Relaxed point defects in IrPS4SbBr3 (P-1)

Each is one defect in a periodic cell, named by the atoms that it adds and removes. Nearby atoms may have rearranged, and its site needn't be the most stable one. Unless it was free, the lattice is the bulk crystal's, which may come from another functional.

Si in place of one P atom (Br18Ir6P5S24Sb6Si, charge -1), loosely relaxed in r2SCAN+rVV10:
60
Lattice="9.333 6.0065 0.1102 -1.2756 12.1332 0.1704 3.5616 -5.1428 13.588" pbc="T T T"
Si 2.394 1.547 0.112
Ir 1.656 7.614 0.161
Ir 6.385 10.546 0.17
Ir 8.265 7.498 0.267
Ir -0.354 10.573 0.277
S 5.702 3.689 0.857
P 5.21 7.774 0.938
P 7.982 13.698 1.055
S 3.53 6.589 1.158
S 6.219 12.639 1.248
S 0.808 0.511 1.277
S 2.197 3.501 1.254
S 8.222 9.613 1.291
S 1.55 9.666 1.306
S 2.84 12.667 1.396
S 0.154 6.537 1.712
S 4.786 9.63 1.697
S 6.664 6.689 1.847
S 7.589 15.464 1.962
Br 6.523 2.339 4.371
Br 9.086 8.304 4.426
Br 2.652 8.395 4.431
Br 3.963 4.872 4.583
Br 1.179 -1.276 4.665
Br 6.648 10.977 4.676
Sb 1.943 1.134 4.775
Sb 4.794 7.213 5.082
Sb 7.425 13.339 5.148
Br 3.352 11.721 6.39
Br 10.097 11.656 6.427
Br 7.309 5.48 6.463
Br 1.635 1.504 7.29
Br 8.207 1.257 7.475
Br 4.251 7.359 7.559
Sb 4.105 -0.203 8.706
Sb 9.616 11.758 8.929
Sb 6.946 5.746 8.979
Br 5.019 2.123 9.132
Br 7.701 8.152 9.177
Br 2.486 4.658 9.424
Br 10.369 14.139 9.37
Br 9.157 4.622 9.471
Br 4.912 10.657 9.508
S 8.859 0.371 11.855
S 9.47 9.583 12.024
S 4.097 -2.733 12.263
S 6.549 3.748 12.28
S 11.66 6.12 12.29
S 5.414 0.423 12.447
S 4.713 6.531 12.401
S 8.113 6.445 12.532
S 6.128 9.479 12.464
S 3.212 3.287 12.793
S 9.876 3.251 12.793
S 10.743 12.461 12.813
P 9.01 11.351 12.876
P 3.871 -0.855 13.244
Ir 7.275 -0.569 13.426
P 6.337 5.533 13.393
Ir 7.98 8.516 13.579

Si in place of one P atom (Br18Ir6P5S24Sb6Si, charge +1), loosely relaxed in r2SCAN+rVV10:
60
Lattice="9.333 6.0065 0.1102 -1.2756 12.1332 0.1704 3.5616 -5.1428 13.588" pbc="T T T"
Ir 1.665 7.549 0.204
Ir 8.291 7.482 0.169
Ir 6.357 10.525 0.208
Ir -0.328 10.551 0.185
S 5.831 3.727 0.883
P 5.285 7.713 1.012
S 0.809 0.485 1.148
P 7.99 13.725 1.129
S 8.365 9.624 1.184
S 1.651 9.738 1.204
S 3.578 6.552 1.26
S 6.238 12.632 1.347
S 2.745 3.071 1.565
S 2.696 13.304 1.723
S 0.171 6.627 1.836
S 6.788 6.622 1.815
S 4.917 9.545 1.823
S 7.607 15.542 1.926
Br 6.536 2.35 4.312
Br 2.624 8.439 4.399
Br 9.294 8.44 4.368
Br 1.33 -1.102 4.497
Br 3.997 4.904 4.575
Br 6.701 10.984 4.674
Sb 2.09 1.266 4.979
Sb 4.773 7.272 5.064
Sb 7.428 13.355 5.193
Br 7.434 5.635 6.293
Br 0.793 5.709 6.281
Br 3.444 11.757 6.379
Br 8.132 1.253 7.489
Br 4.216 7.359 7.531
Br 10.823 7.381 7.553
Sb 4.079 -0.334 8.652
Sb 6.826 5.643 8.749
Sb 9.575 11.774 8.857
Br 4.884 1.993 9.263
Br 7.549 7.995 9.33
Br 2.412 4.641 9.444
Br 10.322 14.148 9.365
Br 8.974 4.518 9.492
Br 4.917 10.61 9.553
S 8.784 0.318 11.908
S 6.533 3.52 12.121
S 11.482 6.155 12.122
S 9.435 9.468 12.074
S 4.103 -2.729 12.161
S 4.747 6.499 12.304
S 6.182 9.474 12.493
S 5.375 0.313 12.646
S 8.043 6.392 12.726
S 10.748 12.429 12.703
S 3.226 3.211 12.819
S 9.84 3.238 12.81
P 9.029 11.315 12.82
P 3.652 -0.821 12.927
P 6.306 5.28 13.062
Ir 7.353 -0.67 13.595
Si 4.652 8.48 13.741
Ir 7.961 8.563 13.749

Si in place of one P atom (Br18Ir6P5S24Sb6Si, atomic moments summing to 0.7 μB), loosely relaxed in r2SCAN+rVV10:
60
Lattice="9.333 6.0065 0.1102 -1.2756 12.1332 0.1704 3.5616 -5.1428 13.588" pbc="T T T"
Ir 1.636 7.536 0.323
Ir -0.325 10.54 0.327
Si 1.344 13.479 0.475
P 5.084 7.797 0.554
S 5.74 3.665 0.955
S 8.434 9.694 1.098
P 7.97 13.741 1.142
S 0.809 0.508 1.229
S 3.505 6.55 1.31
S 6.245 12.627 1.255
S 1.512 9.602 1.449
S 2.484 3.236 1.511
S 4.85 9.687 1.53
S 6.61 6.848 1.606
S 3.014 12.512 1.565
S 0.067 6.584 1.891
S 7.504 15.52 1.977
Br 6.486 2.324 4.331
Br 9.019 8.275 4.362
Br 2.769 8.447 4.411
Br 1.206 -1.268 4.618
Br 3.924 4.848 4.568
Br 6.641 10.974 4.669
Sb 1.901 1.162 4.767
Sb 4.854 7.158 5.05
Sb 7.389 13.345 5.164
Br 3.4 11.802 6.306
Br 7.332 5.446 6.411
Br 10.091 11.72 6.405
Br 1.55 1.504 7.265
Br 8.14 1.269 7.48
Br 4.269 7.316 7.519
Sb 4.052 -0.278 8.589
Sb 6.886 5.731 8.901
Sb 9.597 11.797 8.895
Br 4.908 2.031 9.199
Br 7.661 8.122 9.19
Br 2.428 4.637 9.417
Br 10.383 14.16 9.358
Br 9.085 4.606 9.45
Br 4.879 10.634 9.47
S 8.763 0.408 12.034
S 11.585 6.256 12.019
S 4.163 -2.693 12.109
S 9.403 9.611 12.061
S 6.678 3.539 12.527
S 4.885 6.355 12.541
S 8.136 6.425 12.538
S 5.397 0.377 12.58
S 10.02 3.345 12.587
S 6.115 9.415 12.578
P 3.709 -0.821 12.815
S 10.75 12.45 12.787
S 3.214 3.256 12.87
P 8.995 11.374 12.952
Ir 7.259 -0.669 13.61
Ir 9.986 5.458 13.628
Ir 11.872 2.415 13.705
P 6.532 5.421 13.694
Ir 8.023 8.492 13.652
